Relaxed structures: F-43m BAs(110) on R-3m B(01-12)

3 cells of BAs(110) on 2 of B(01-12), with [001] along [2-1-10]; the film is strained by +2.4% and −0.7% in the plane and −0.3% along its normal. The learned potential PET-MAD placed the film on the substrate, for up to three pairs of terminations. DFT then relaxed up to 6 Å on each side of the interface, with the rest of the substrate held and the rest of the film rigid, and the same atoms of each slab alone.

The interface (42 As and 162 B atoms), relaxed in r2SCAN+rVV10:
204
Lattice="4.896 0 0 0 10.0747 0 0 0 53.76" pbc="T T F"
B 2.45 2.429 6.773
B 2.45 7.467 6.773
B 1.639 3.79 7.124
B 3.258 3.792 7.12
B 1.639 8.828 7.124
B 3.258 8.83 7.12
B 0.881 2.325 7.668
B 4.014 2.328 7.665
B 0.881 7.362 7.668
B 4.014 7.366 7.665
B 2.448 1.377 8.112
B 2.448 6.414 8.112
B 2.449 4.796 8.224
B 2.449 9.834 8.224
B 0.984 3.832 8.715
B 3.911 3.833 8.712
B 0.984 8.869 8.715
B 3.911 8.871 8.712
B 1.583 2.267 9.341
B 3.313 2.269 9.34
B 1.583 7.304 9.341
B 3.313 7.306 9.34
B 2.447 3.778 9.723
B 2.447 8.815 9.723
B 4.895 4.814 10.102
B 4.895 9.851 10.102
B 0.874 1.282 10.491
B 4.024 1.284 10.489
B 0.874 6.319 10.491
B 4.024 6.321 10.489
B 1.443 4.736 11.136
B 3.453 4.736 11.136
B 1.443 9.773 11.136
B 3.453 9.773 11.136
B 0 3.766 11.585
B 0 8.804 11.585
B 0 2.107 11.725
B 0 7.144 11.725
B 1.443 1.138 12.174
B 3.453 1.138 12.174
B 1.443 6.175 12.174
B 3.453 6.175 12.174
B 0.871 4.613 12.834
B 4.025 4.613 12.834
B 0.871 9.65 12.834
B 4.025 9.65 12.834
B 0 1.101 13.205
B 0 6.139 13.205
B 2.448 2.114 13.614
B 2.448 7.152 13.614
B 1.577 3.64 13.986
B 3.319 3.64 13.986
B 1.577 8.677 13.986
B 3.319 8.677 13.986
B 1.005 2.078 14.646
B 3.891 2.078 14.646
B 1.005 7.115 14.646
B 3.891 7.115 14.646
B 2.448 1.108 15.095
B 2.448 6.146 15.095
B 2.448 4.487 15.235
B 2.448 9.524 15.235
B 1.005 3.517 15.683
B 3.891 3.517 15.683
B 1.005 8.554 15.683
B 3.891 8.554 15.683
B 1.577 1.955 16.343
B 3.319 1.955 16.343
B 1.577 6.992 16.343
B 3.319 6.992 16.343
B 2.448 3.481 16.715
B 2.448 8.518 16.715
B 0 4.494 17.124
B 0 9.531 17.124
B 0.871 0.982 17.495
B 4.025 0.982 17.495
B 0.871 6.019 17.495
B 4.025 6.019 17.495
B 1.443 4.457 18.155
B 3.453 4.457 18.155
B 1.443 9.495 18.155
B 3.453 9.495 18.155
B 0 3.488 18.604
B 0 8.525 18.604
B 0 1.828 18.744
B 0 6.866 18.744
B 1.437 0.857 19.221
B 3.444 0.853 19.179
B 1.453 5.893 19.185
B 3.458 5.897 19.219
B 0.896 4.331 19.839
B 4.053 4.342 19.838
B 0.84 9.376 19.848
B 3.994 9.367 19.837
B 4.861 0.814 20.225
B 0.034 5.856 20.232
B 2.48 1.806 20.662
B 2.405 6.847 20.674
B 3.372 3.317 20.954
B 1.676 3.383 20.978
B 1.519 8.356 20.982
B 3.214 8.426 20.978
B 3.962 1.727 21.619
B 0.937 6.759 21.661
B 3.819 6.924 21.746
B 1.083 1.881 21.753
B 2.416 0.865 22.241
B 2.587 4.243 22.24
B 2.475 5.906 22.238
B 2.314 9.27 22.266
B 4.181 3.259 22.502
B 0.712 8.306 22.534
B 1.022 3.386 22.599
B 3.885 8.438 22.579
B 3.463 1.706 23.346
B 1.44 6.659 23.448
B 1.744 2.027 23.517
B 3.125 7.098 23.46
B 2.964 3.35 23.701
B 1.874 8.39 23.776
B 0.689 5.827 24.867
As 4.477 0.698 24.953
B 0.81 8.991 25.019
B 0.824 2.317 25.053
As 4.39 4.018 25.095
As 4.323 7.371 25.195
B 3.207 0.677 26.687
As 2.004 2.362 26.728
As 1.913 5.71 26.674
B 3.196 4.059 26.784
B 3.099 7.396 26.798
As 1.939 9.092 26.768
As 4.403 0.685 28.398
B 0.74 2.358 28.407
As 4.408 4.046 28.434
B 0.725 5.716 28.397
As 4.395 7.394 28.428
B 0.715 9.09 28.431
B 3.177 0.686 30.096
As 1.953 2.365 30.096
B 3.177 4.044 30.096
As 1.953 5.723 30.096
B 3.177 7.402 30.096
As 1.953 9.081 30.096
As 4.401 0.686 31.78
B 0.729 2.365 31.78
As 4.401 4.044 31.78
B 0.729 5.723 31.78
As 4.401 7.402 31.78
B 0.729 9.081 31.78
B 3.177 0.686 33.465
As 1.953 2.365 33.465
B 3.177 4.044 33.465
As 1.953 5.723 33.465
B 3.177 7.402 33.465
As 1.953 9.081 33.465
As 4.401 0.686 35.15
B 0.729 2.365 35.15
As 4.401 4.044 35.15
B 0.729 5.723 35.15
As 4.401 7.402 35.15
B 0.729 9.081 35.15
B 3.177 0.686 36.834
As 1.953 2.365 36.834
B 3.177 4.044 36.834
As 1.953 5.723 36.834
B 3.177 7.402 36.834
As 1.953 9.081 36.834
As 4.401 0.686 38.519
B 0.729 2.365 38.519
As 4.401 4.044 38.519
B 0.729 5.723 38.519
As 4.401 7.402 38.519
B 0.729 9.081 38.519
B 3.177 0.686 40.204
As 1.953 2.365 40.204
B 3.177 4.044 40.204
As 1.953 5.723 40.204
B 3.177 7.402 40.204
As 1.953 9.081 40.204
As 4.401 0.686 41.888
B 0.729 2.365 41.888
As 4.401 4.044 41.888
B 0.729 5.723 41.888
As 4.401 7.402 41.888
B 0.729 9.081 41.888
B 3.17 0.685 43.557
As 1.946 2.366 43.568
B 3.17 4.043 43.557
As 1.946 5.724 43.568
B 3.17 7.401 43.557
As 1.946 9.082 43.568
As 4.434 0.686 45.254
B 0.727 2.363 45.258
As 4.434 4.044 45.254
B 0.727 5.722 45.258
As 4.434 7.402 45.254
B 0.727 9.08 45.258
B 2.91 0.686 46.535
B 2.91 4.044 46.535
B 2.91 7.402 46.535
As 1.898 2.364 47.054
As 1.898 5.722 47.054
As 1.898 9.081 47.054

The strained slab of F-43m BAs(110) alone (42 As and 42 B atoms), relaxed in r2SCAN+rVV10:
84
Lattice="4.896 0 0 0 10.0747 0 0 0 35.84" pbc="T T F"
As 4.344 0.587 6.852
As 4.345 3.945 6.852
As 4.345 7.303 6.852
B 0.457 2.266 7.381
B 0.457 5.624 7.381
B 0.458 8.983 7.38
B 3.182 0.587 8.657
As 1.992 2.266 8.659
B 3.182 3.945 8.658
As 1.992 5.624 8.659
B 3.182 7.304 8.657
As 1.993 8.983 8.658
As 4.403 0.588 10.337
As 4.404 3.946 10.337
As 4.403 7.304 10.337
B 0.725 2.267 10.352
B 0.725 5.625 10.352
B 0.725 8.983 10.352
B 3.183 0.588 12.024
As 1.959 2.268 12.024
B 3.183 3.947 12.024
As 1.959 5.626 12.024
B 3.183 7.305 12.024
As 1.959 8.984 12.024
As 4.407 0.588 13.709
B 0.735 2.268 13.709
As 4.407 3.947 13.709
B 0.735 5.626 13.709
As 4.407 7.305 13.709
B 0.735 8.984 13.709
B 3.183 0.588 15.393
As 1.959 2.268 15.393
B 3.183 3.947 15.393
As 1.959 5.626 15.393
B 3.183 7.305 15.393
As 1.959 8.984 15.393
As 4.407 0.588 17.078
B 0.735 2.268 17.078
As 4.407 3.947 17.078
B 0.735 5.626 17.078
As 4.407 7.305 17.078
B 0.735 8.984 17.078
B 3.183 0.588 18.763
As 1.959 2.268 18.763
B 3.183 3.947 18.763
As 1.959 5.626 18.763
B 3.183 7.305 18.763
As 1.959 8.984 18.763
As 4.407 0.588 20.447
B 0.735 2.268 20.447
As 4.407 3.947 20.447
B 0.735 5.626 20.447
As 4.407 7.305 20.447
B 0.735 8.984 20.447
B 3.183 0.588 22.132
As 1.959 2.268 22.132
B 3.183 3.947 22.132
As 1.959 5.626 22.132
B 3.183 7.305 22.132
As 1.959 8.984 22.132
As 4.407 0.588 23.816
B 0.735 2.268 23.816
As 4.407 3.947 23.816
B 0.735 5.626 23.816
As 4.407 7.305 23.816
B 0.735 8.984 23.816
B 3.176 0.587 25.485
As 1.952 2.268 25.496
B 3.176 3.945 25.485
As 1.952 5.626 25.496
B 3.176 7.304 25.485
As 1.952 8.985 25.496
As 4.44 0.588 27.182
B 0.733 2.266 27.186
As 4.44 3.947 27.182
B 0.733 5.624 27.186
As 4.44 7.305 27.182
B 0.733 8.982 27.186
B 2.916 0.589 28.463
B 2.916 3.947 28.463
B 2.916 7.305 28.463
As 1.904 2.267 28.983
As 1.904 5.625 28.983
As 1.904 8.983 28.983
